Relaxed crystal structures

HoNiSb2 (P4/nmm), relaxed in r2SCAN:
{"group": "P4/nmm", "origin": 2, "cell": {"a": 4.338, "c": 9.325}, "sites": [["Ho", "2c", 0.25, 0.25, 0.2392], ["Ni", "2a", 0.75, 0.25, 0], ["Sb", "2b", 0.75, 0.25, 0.5], ["Sb", "2c", 0.25, 0.25, 0.8607]]}

HoNiSb (F-43m), relaxed in r2SCAN:
{"group": "F-43m", "cell": {"a": 6.29}, "sites": [["Ho", "4a", 0, 0, 0], ["Ni", "4c", 0.25, 0.25, 0.25], ["Sb", "4b", 0.5, 0.5, 0.5]]}

HoNiIn2 (Cmcm), relaxed in r2SCAN:
{"group": "Cmcm", "cell": {"a": 4.308, "b": 10.353, "c": 7.286}, "sites": [["Ho", "4c", 0, 0.4321, 0.25], ["Ni", "4c", 0, 0.712, 0.25], ["In", "8f", 0, 0.1438, 0.0493]]}

HoNiTe2 (P-3m1), relaxed in r2SCAN:
{"group": "P-3m1", "cell": {"a": 4.216, "c": 14.146}, "sites": [["Ho", "2c", 0, 0, 0.2571], ["Ni", "2d", "1/3", "2/3", 0.9364], ["Te", "2d", "1/3", "2/3", 0.1147], ["Te", "2d", "1/3", "2/3", 0.6251]]}

Ho2NiSb2 (P-4m2), relaxed in r2SCAN:
{"group": "P-4m2", "cell": {"a": 4.388, "c": 6.303}, "sites": [["Ni", "1a", 0, 0, 0], ["Ho", "2g", 0, 0.5, 0.2721], ["Sb", "2g", 0, 0.5, 0.7669]]}

Ho2NiTe2 (P-4m2), relaxed in r2SCAN:
{"group": "P-4m2", "cell": {"a": 4.262, "c": 6.504}, "sites": [["Ni", "1a", 0, 0, 0], ["Ho", "2g", 0, 0.5, 0.3091], ["Te", "2g", 0, 0.5, 0.7823]]}

HoNiBi2 (P4/nmm), relaxed in r2SCAN:
{"group": "P4/nmm", "origin": 2, "cell": {"a": 4.517, "c": 9.298}, "sites": [["Ho", "2c", 0.25, 0.25, 0.2255], ["Ni", "2a", 0.75, 0.25, 0], ["Bi", "2b", 0.75, 0.25, 0.5], ["Bi", "2c", 0.25, 0.25, 0.8525]]}

Ho2NiBi2 (P-4m2), relaxed in r2SCAN:
{"group": "P-4m2", "cell": {"a": 4.486, "c": 6.403}, "sites": [["Ni", "1a", 0, 0, 0], ["Ho", "2g", 0, 0.5, 0.2596], ["Bi", "2g", 0, 0.5, 0.7561]]}

Ho4NiBi3 (Pmm2), no spin, relaxed in r2SCAN:
{"group": "Pmm2", "cell": {"a": 4.355, "b": 12.162, "c": 4.355}, "sites": [["Ni", "1a", 0, 0, 0.07], ["Ho", "1c", 0.5, 0, 0.5732], ["Ho", "2g", 0, 0.2248, 0.0563], ["Bi", "2h", 0.5, 0.2476, 0.5559], ["Bi", "1b", 0, 0.5, 0.0563], ["Ho", "1d", 0.5, 0.5, 0.5565]]}

Ho2NiBi4 (P-4m2), relaxed in r2SCAN:
{"group": "P-4m2", "cell": {"a": 4.484, "c": 9.291}, "sites": [["Ni", "1a", 0, 0, 0], ["Ho", "2g", 0, 0.5, 0.2259], ["Bi", "2g", 0, 0.5, 0.8616], ["Bi", "1c", 0.5, 0.5, 0.5], ["Bi", "1d", 0, 0, 0.5]]}

HoNiBi (P4/nmm), no spin, relaxed in r2SCAN:
{"group": "P4/nmm", "origin": 2, "cell": {"a": 4.478, "c": 6.571}, "sites": [["Ho", "2c", 0.25, 0.25, 0.2682], ["Ni", "2a", 0.75, 0.25, 0], ["Bi", "2c", 0.25, 0.25, 0.7566]]}

Ho2Ni2Bi3Sb (P4mm), relaxed in r2SCAN:
{"group": "P4mm", "cell": {"a": 4.469, "c": 9.322}, "sites": [["Ni", "2c", 0.5, 0, 0], ["Ho", "1a", 0, 0, 0.233], ["Bi", "1b", 0.5, 0.5, 0.1536], ["Bi", "2c", 0.5, 0, 0.5056], ["Ho", "1b", 0.5, 0.5, 0.7785], ["Sb", "1a", 0, 0, 0.8678]]}

Ho2NiAuSb2 (P-4m2), relaxed in PBEsol:
{"group": "P-4m2", "cell": {"a": 4.51, "c": 6.593}, "sites": [["Ni", "1a", 0, 0, 0], ["Au", "1c", 0.5, 0.5, 0.5], ["Ho", "2g", 0, 0.5, 0.2398], ["Sb", "2g", 0, 0.5, 0.7754]]}

Ho2NiAu2Sb2 (P-4m2), relaxed in PBEsol:
{"group": "P-4m2", "cell": {"a": 4.293, "c": 8.149}, "sites": [["Ni", "1a", 0, 0, 0], ["Au", "1c", 0.5, 0.5, 0.5], ["Au", "1d", 0, 0, 0.5], ["Ho", "2g", 0, 0.5, 0.2498], ["Sb", "2g", 0, 0.5, 0.8434]]}

Ho2NiCuSb2 (P-4m2), relaxed in PBEsol:
{"group": "P-4m2", "cell": {"a": 4.44, "c": 6.284}, "sites": [["Ni", "1a", 0, 0, 0], ["Cu", "1c", 0.5, 0.5, 0.5], ["Ho", "2g", 0, 0.5, 0.2454], ["Sb", "2g", 0, 0.5, 0.7548]]}

Ho2NiAgSb2 (P-4m2), relaxed in PBEsol:
{"group": "P-4m2", "cell": {"a": 4.503, "c": 6.55}, "sites": [["Ni", "1a", 0, 0, 0], ["Ag", "1c", 0.5, 0.5, 0.5], ["Ho", "2g", 0, 0.5, 0.2319], ["Sb", "2g", 0, 0.5, 0.7658]]}

Ho2NiPd2Sb2 (P-4m2), relaxed in PBEsol:
{"group": "P-4m2", "cell": {"a": 4.483, "c": 6.74}, "sites": [["Ni", "1a", 0, 0, 0], ["Pd", "1c", 0.5, 0.5, 0.5], ["Pd", "1d", 0, 0, 0.5], ["Ho", "2g", 0, 0.5, 0.2233], ["Sb", "2g", 0, 0.5, 0.7609]]}

Ho2NiPdSb2 (P-4m2), no spin, relaxed in r2SCAN:
{"group": "P-4m2", "cell": {"a": 4.391, "c": 6.719}, "sites": [["Ni", "1a", 0, 0, 0], ["Pd", "1b", 0.5, 0.5, 0], ["Ho", "2g", 0, 0.5, 0.2915], ["Sb", "2g", 0, 0.5, 0.7544]]}

Ho3NiBi3 (I-4m2), relaxed in r2SCAN:
{"group": "I-4m2", "cell": {"a": 4.474, "c": 19.068}, "sites": [["Ni", "2a", 0, 0, 0], ["Ho", "4f", 0, 0.5, 0.0864], ["Bi", "4f", 0, 0.5, 0.9172], ["Bi", "2c", 0, 0.5, 0.25], ["Ho", "2d", 0, 0.5, 0.75]]}
